Relaxed structures: RePt8

In RePt8, every Pt atom was replaced by Ni, Pd or Ag. Each began in the structure of RePt8, and the atoms and the lattice relaxed within its symmetry.

RePt8 (I4/mmm), relaxed in vdW-DF2 (VASP):
{"group": "I4/mmm", "cell": {"a": 8.716, "c": 4.061}, "sites": [["Pt", "8h", 0.16, 0.16, 0.5], ["Pt", "8i", 0, 0.3278, 0], ["Re", "2a", 0, 0, 0]]}

RePt8 (I4/mmm), relaxed in r2SCAN+rVV10 (our DFT code):
{"group": "I4/mmm", "cell": {"a": 8.335, "c": 3.894}, "sites": [["Pt", "8h", 0.161, 0.161, 0.5], ["Pt", "8i", 0, 0.3287, 0], ["Re", "2a", 0, 0, 0]]}

RePt8 (I4/mmm), relaxed in HSEsol (our DFT code):
{"group": "I4/mmm", "cell": {"a": 8.288, "c": 3.856}, "sites": [["Pt", "8h", 0.1606, 0.1606, 0.5], ["Pt", "8i", 0, 0.3283, 0], ["Re", "2a", 0, 0, 0]]}

ReNi8 (I4/mmm), relaxed in PBEsol (our DFT code):
{"group": "I4/mmm", "cell": {"a": 7.413, "c": 3.529}, "sites": [["Ni", "8h", 0.1656, 0.1656, 0.5], ["Ni", "8i", 0, 0.3329, 0], ["Re", "2a", 0, 0, 0]]}

ReNi8 (I4/mmm), relaxed in vdW-DF2 (VASP):
{"group": "I4/mmm", "cell": {"a": 7.709, "c": 3.673}, "sites": [["Ni", "8h", 0.1647, 0.1647, 0.5], ["Ni", "8i", 0, 0.3321, 0], ["Re", "2a", 0, 0, 0]]}

ReNi8 (I4/mmm), relaxed in r2SCAN+rVV10 (our DFT code):
{"group": "I4/mmm", "cell": {"a": 7.402, "c": 3.528}, "sites": [["Ni", "8h", 0.1657, 0.1657, 0.5], ["Ni", "8i", 0, 0.3331, 0], ["Re", "2a", 0, 0, 0]]}

ReNi8 (I4/mmm), relaxed in HSEsol (our DFT code):
{"group": "I4/mmm", "cell": {"a": 7.344, "c": 3.509}, "sites": [["Ni", "8h", 0.1647, 0.1647, 0.5], ["Ni", "8i", 0, 0.3319, 0], ["Re", "2a", 0, 0, 0]]}

RePd8 (I4/mmm), relaxed in PBEsol (our DFT code):
{"group": "I4/mmm", "cell": {"a": 8.201, "c": 3.873}, "sites": [["Pd", "8h", 0.1614, 0.1614, 0.5], ["Pd", "8i", 0, 0.3282, 0], ["Re", "2a", 0, 0, 0]]}

RePd8 (I4/mmm), relaxed in vdW-DF2 (VASP):
{"group": "I4/mmm", "cell": {"a": 8.597, "c": 4.066}, "sites": [["Pd", "8h", 0.1604, 0.1604, 0.5], ["Pd", "8i", 0, 0.3266, 0], ["Re", "2a", 0, 0, 0]]}

RePd8 (I4/mmm), relaxed in r2SCAN+rVV10 (our DFT code):
{"group": "I4/mmm", "cell": {"a": 8.218, "c": 3.892}, "sites": [["Pd", "8h", 0.1613, 0.1613, 0.5], ["Pd", "8i", 0, 0.3279, 0], ["Re", "2a", 0, 0, 0]]}

RePd8 (I4/mmm), relaxed in HSEsol (our DFT code):
{"group": "I4/mmm", "cell": {"a": 8.145, "c": 3.877}, "sites": [["Pd", "8h", 0.1608, 0.1608, 0.5], ["Pd", "8i", 0, 0.3269, 0], ["Re", "2a", 0, 0, 0]]}

ReAg8 (I4/mmm), spin-polarized, relaxed in PBEsol (our DFT code):
{"group": "I4/mmm", "cell": {"a": 8.672, "c": 3.933}, "sites": [["Ag", "8h", 0.1641, 0.1641, 0.5], ["Ag", "8i", 0, 0.331, 0], ["Re", "2a", 0, 0, 0]]}

ReAg8 (I4/mmm), spin-polarized, relaxed in vdW-DF2 (VASP):
{"group": "I4/mmm", "cell": {"a": 9.138, "c": 4.244}, "sites": [["Ag", "8h", 0.1631, 0.1631, 0.5], ["Ag", "8i", 0, 0.3299, 0], ["Re", "2a", 0, 0, 0]]}

ReAg8 (I4/mmm), spin-polarized, relaxed in r2SCAN+rVV10 (our DFT code):
{"group": "I4/mmm", "cell": {"a": 8.686, "c": 4.022}, "sites": [["Ag", "8h", 0.1651, 0.1651, 0.5], ["Ag", "8i", 0, 0.3321, 0], ["Re", "2a", 0, 0, 0]]}

ReAg8 (I4/mmm), spin-polarized, relaxed in HSE06 (our DFT code):
{"group": "I4/mmm", "cell": {"a": 8.8, "c": 4.105}, "sites": [["Ag", "8h", 0.165, 0.165, 0.5], ["Ag", "8i", 0, 0.3319, 0], ["Re", "2a", 0, 0, 0]]}

ReAg8 (I4/mmm), spin-polarized, relaxed in HSEsol (our DFT code):
{"group": "I4/mmm", "cell": {"a": 8.677, "c": 4.025}, "sites": [["Ag", "8h", 0.1653, 0.1653, 0.5], ["Ag", "8i", 0, 0.3322, 0], ["Re", "2a", 0, 0, 0]]}

ReAg8 (I4/mmm), held on the lattice of RePt8, spin-polarized, relaxed in r2SCAN (our DFT code):
{"group": "I4/mmm", "cell": {"a": 8.367, "c": 3.907}, "sites": [["Ag", "8h", 0.1659, 0.1659, 0.5], ["Ag", "8i", 0, 0.3329, 0], ["Re", "2a", 0, 0, 0]]}

ReAg8 (I4/mmm), held on the lattice of RePt8, spin-polarized, relaxed in PBEsol (our DFT code):
{"group": "I4/mmm", "cell": {"a": 8.322, "c": 3.888}, "sites": [["Ag", "8h", 0.1654, 0.1654, 0.5], ["Ag", "8i", 0, 0.3322, 0], ["Re", "2a", 0, 0, 0]]}

ReAg8 (I4/mmm), held on the lattice of RePt8, spin-polarized, relaxed in vdW-DF2 (VASP):
{"group": "I4/mmm", "cell": {"a": 8.716, "c": 4.061}, "sites": [["Ag", "8h", 0.1651, 0.1651, 0.5], ["Ag", "8i", 0, 0.332, 0], ["Re", "2a", 0, 0, 0]]}

ReAg8 (I4/mmm), held on the lattice of RePt8, spin-polarized, relaxed in r2SCAN+rVV10 (our DFT code):
{"group": "I4/mmm", "cell": {"a": 8.335, "c": 3.894}, "sites": [["Ag", "8h", 0.166, 0.166, 0.5], ["Ag", "8i", 0, 0.333, 0], ["Re", "2a", 0, 0, 0]]}

ReAg8 (I4/mmm), held on the lattice of RePt8, spin-polarized, relaxed in HSEsol (our DFT code):
{"group": "I4/mmm", "cell": {"a": 8.288, "c": 3.856}, "sites": [["Ag", "8h", 0.1663, 0.1663, 0.5], ["Ag", "8i", 0, 0.3332, 0], ["Re", "2a", 0, 0, 0]]}
